Relaxed point defects in Sm3NS3 (Pnma)

Each is one defect in a periodic cell, named by the atoms that it adds and removes. Nearby atoms may have rearranged, and its site needn't be the most stable one. Unless it was free, the lattice is the bulk crystal's, which may come from another functional.

One interstitial As atom (AsN12S36Sm36, charge -1), loosely relaxed in HSE06:
85
Lattice="0 -11.8281 0 -12.1643 0 0 0 0 -13.0389" pbc="T T T"
S -1.594 -10.791 -13.014
S -1.596 -6.947 -13.016
S -1.588 -2.956 -13.016
S -4.966 -2.957 -11.784
S -4.973 -10.838 -11.699
S -4.974 -6.902 -11.7
Sm -2.541 -4.97 -11.374
Sm -2.54 -0.942 -11.374
Sm -6.915 -8.869 -11.349
Sm -2.57 -8.868 -11.275
Sm -6.909 -4.925 -11.348
Sm -6.907 -0.991 -11.348
Sm -11.577 -10.824 -11.229
Sm -11.579 -6.917 -11.23
Sm -11.586 -2.957 -11.218
S -8.802 -10.834 -10.588
S -8.805 -6.906 -10.589
S -8.776 -2.956 -10.621
N -0.445 -8.871 -10.47
N -0.426 -4.956 -10.533
N -0.424 -0.96 -10.533
As -3.036 -2.957 -9.285
N -6.537 -8.872 -9.18
N -6.612 -4.944 -9.171
N -6.61 -0.971 -9.17
S -2.708 -10.821 -9.08
S -2.709 -6.923 -9.079
Sm -5.523 -10.859 -8.455
Sm -5.525 -6.881 -8.457
Sm -8.659 -8.867 -8.356
Sm -8.737 -4.952 -8.378
Sm -5.714 -2.956 -8.359
Sm -8.736 -0.959 -8.379
Sm -0.837 -8.872 -8.297
Sm -0.779 -4.973 -8.347
Sm -0.775 -0.945 -8.347
S -10.968 -2.96 -8.072
S -11.037 -10.814 -7.921
S -11.038 -6.929 -7.917
S -2.126 -2.957 -7.24
S -7.727 -10.835 -6.674
S -7.725 -6.904 -6.673
S -7.854 -2.956 -6.618
S -4.48 -8.871 -6.432
S -4.581 -4.977 -6.4
S -4.582 -0.941 -6.398
S -1.089 -8.866 -5.201
S -1.079 -5.004 -5.012
S -1.076 -0.905 -5.016
Sm -11.363 -2.956 -4.859
Sm -11.303 -10.822 -4.833
Sm -3.527 -10.845 -4.75
Sm -11.302 -6.911 -4.832
Sm -3.532 -2.96 -4.772
Sm -3.528 -6.898 -4.749
Sm -6.658 -8.873 -4.645
Sm -6.689 -4.939 -4.614
Sm -6.691 -0.979 -4.614
S -9.412 -8.868 -4.022
S -9.465 -4.924 -4.035
S -9.468 -0.986 -4.033
N -5.644 -10.828 -3.902
N -5.645 -6.916 -3.9
N -5.685 -2.957 -3.927
N -11.666 -10.812 -2.663
N -11.665 -6.925 -2.661
N -11.697 -2.954 -2.696
S -3.359 -8.872 -2.562
S -3.387 -4.925 -2.538
S -3.387 -0.992 -2.541
Sm -0.55 -8.869 -1.963
Sm -0.56 -4.942 -2.015
Sm -0.562 -0.968 -2.013
Sm -9.591 -2.958 -1.862
Sm -9.563 -10.838 -1.838
Sm -9.564 -6.901 -1.836
Sm -5.262 -2.96 -1.763
Sm -5.241 -10.838 -1.746
Sm -5.24 -6.905 -1.744
S -7.174 -8.873 -1.366
S -7.187 -4.942 -1.401
S -7.186 -0.975 -1.402
S -10.53 -8.871 -0.166
S -10.555 -4.929 -0.193
S -10.554 -0.985 -0.194
